Relaxed crystal structures

Gd3Sc2S7 (C2/m), relaxed in r2SCAN:
{"group": "C2/m", "cell": {"a": 12.478, "b": 3.773, "c": 11.448, "beta": 105.48}, "sites": [["Gd", "2a", 0, 0, 0], ["Gd", "4i", 0.3045, 0, 0.2045], ["Sc", "4i", 0.1112, 0, 0.4301], ["S", "2d", 0, 0.5, 0.5], ["S", "4i", 0.031, 0, 0.7747], ["S", "4i", 0.2652, 0, 0.6358], ["S", "4i", 0.337, 0, 0.9451]]}

KScS2 (R-3m), relaxed in r2SCAN:
{"group": "R-3m", "cell": {"a": 3.827, "c": 21.762}, "sites": [["K", "3a", 0, 0, 0], ["Sc", "3b", 0, 0, 0.5], ["S", "6c", 0, 0, 0.231]]}

K3Sc4S8 (R-3m), relaxed in r2SCAN:
{"group": "R-3m", "cell": {"a": 7.514, "c": 22.273}, "sites": [["K", "9e", 0.5, 0, 0], ["Sc", "3b", 0, 0, 0.5], ["Sc", "9d", 0.5, 0, 0.5], ["S", "6c", 0, 0, 0.2309], ["S", "18h", 0.5004, 0.4996, 0.2302]]}

K4Sc5S10 (C2/m), relaxed in r2SCAN:
{"group": "C2/m", "cell": {"a": 6.522, "b": 18.81, "c": 7.726, "beta": 106.15}, "sites": [["K", "4g", 0, 0.1921, 0], ["K", "4g", 0, 0.4055, 0], ["Sc", "2d", 0, 0.5, 0.5], ["Sc", "4h", 0, 0.0994, 0.5], ["Sc", "4h", 0, 0.3008, 0.5], ["S", "4i", 0.7726, 0, 0.3105], ["S", "8j", 0.7679, 0.2004, 0.3058], ["S", "8j", 0.771, 0.4002, 0.3105]]}

Cs4Sc5S10 (C2/m), relaxed in r2SCAN:
{"group": "C2/m", "cell": {"a": 6.596, "b": 18.998, "c": 8.41, "beta": 104.92}, "sites": [["Cs", "4g", 0, 0.1903, 0], ["Cs", "4g", 0, 0.4048, 0], ["Sc", "2d", 0, 0.5, 0.5], ["Sc", "4h", 0, 0.0994, 0.5], ["Sc", "4h", 0, 0.3007, 0.5], ["S", "4i", 0.7788, 0, 0.3279], ["S", "8j", 0.7749, 0.2005, 0.3256], ["S", "8j", 0.7769, 0.4004, 0.3288]]}

Cs3Sc4S8 (R-3m), relaxed in r2SCAN:
{"group": "R-3m", "cell": {"a": 7.564, "c": 24.527}, "sites": [["Cs", "9e", 0.5, 0, 0], ["Sc", "3b", 0, 0, 0.5], ["Sc", "9d", 0.5, 0, 0.5], ["S", "6c", 0, 0, 0.2244], ["S", "18h", 0.5005, 0.4995, 0.2243]]}

Rb4Sc5S10 (C2/m), relaxed in r2SCAN:
{"group": "C2/m", "cell": {"a": 6.553, "b": 18.886, "c": 8.05, "beta": 105.48}, "sites": [["Rb", "4g", 0, 0.1905, 0], ["Rb", "4g", 0, 0.4058, 0], ["Sc", "2d", 0, 0.5, 0.5], ["Sc", "4h", 0, 0.0995, 0.5], ["Sc", "4h", 0, 0.3007, 0.5], ["S", "4i", 0.7761, 0, 0.3193], ["S", "8j", 0.7712, 0.2005, 0.3152], ["S", "8j", 0.7742, 0.4003, 0.3197]]}
